Crystal record: Hf8Ru3Ni (P4/mmm)

This crystal was derived from Ti8Ru3Pd (P4/mmm; itself a constructed crystal) by replacing Ti by Hf, then replacing Pd by Ni.

Our DFT code relaxed the cell in r2SCAN, with our DFT code's soft PAW datasets, plane waves to 500 eV, Gaussian smearing of 0.1 eV. That geometry also served for LDA (GPAW). A copy was also relaxed with PBEsol (our DFT code) and the machine-learned potential PET-OMat-S.

Computing times, on virtual CPUs of a shared AMD EPYC server
Method | k-points | One run
r2SCAN (our DFT code) | 9×9×2 | 89 s on 1 CPU
PBEsol (our DFT code) | 9×9×2 | 64 s on 1 CPU
LDA (GPAW) | 9×9×2 | not given
r2SCAN (our DFT code, second run) | 9×9×2 | 70 s on 1 CPU
PET-OMat-S | n/a | under 1 s on 1 CPU
One run is the wall time to compute the 12-atom cell from scratch, at fixed geometry with those k-points, plus any analysis of its bands, orbitals and charges, which differs between methods.

The properties listed below are for a state with no moment on Ni. The density of states is a broadened average over interpolated bands, and can be 20% or more from the value at the Fermi level itself.

{"space_group": "P4/mmm (No. 123)", "abc_angstrom": [3.235, 3.235, 20.98], "angles": [90, 90, 90], "sites": [["Hf", "2g", 0, 0, 0.1746], ["Hf", "2g", 0, 0, 0.3279], ["Hf", "2h", 0.5, 0.5, 0.0764], ["Hf", "2h", 0.5, 0.5, 0.425], ["Ru", "1a", 0, 0, 0], ["Ru", "2h", 0.5, 0.5, 0.2506], ["Ni", "1b", 0, 0, 0.5]]}

Formation energy (eV/atom): r2SCAN gives −0.440, PBEsol gives −0.408, PET-OMat-S gives −0.426
Volume per atom (Å³): r2SCAN gives 18.30, PBEsol gives 17.84, PET-OMat-S gives 18.45
Bulk modulus (GPa): r2SCAN gives 151, PBEsol gives 157, PET-OMat-S gives 143
Density of states within 0.4 eV of E_F (states/eV per atom): r2SCAN gives 0.91, PBEsol gives 0.95, LDA gives 0.99
Shear modulus (GPa): r2SCAN gives 71, PBEsol gives 73, PET-OMat-S gives 61
Debye temperature from elasticity (K): r2SCAN gives 288, PBEsol gives 291, PET-OMat-S gives 268

It has no band gap in r2SCAN, and the states at the Fermi level are mainly Hf d.

At 0 K, PBEsol finds no imaginary vibration at the zone centre.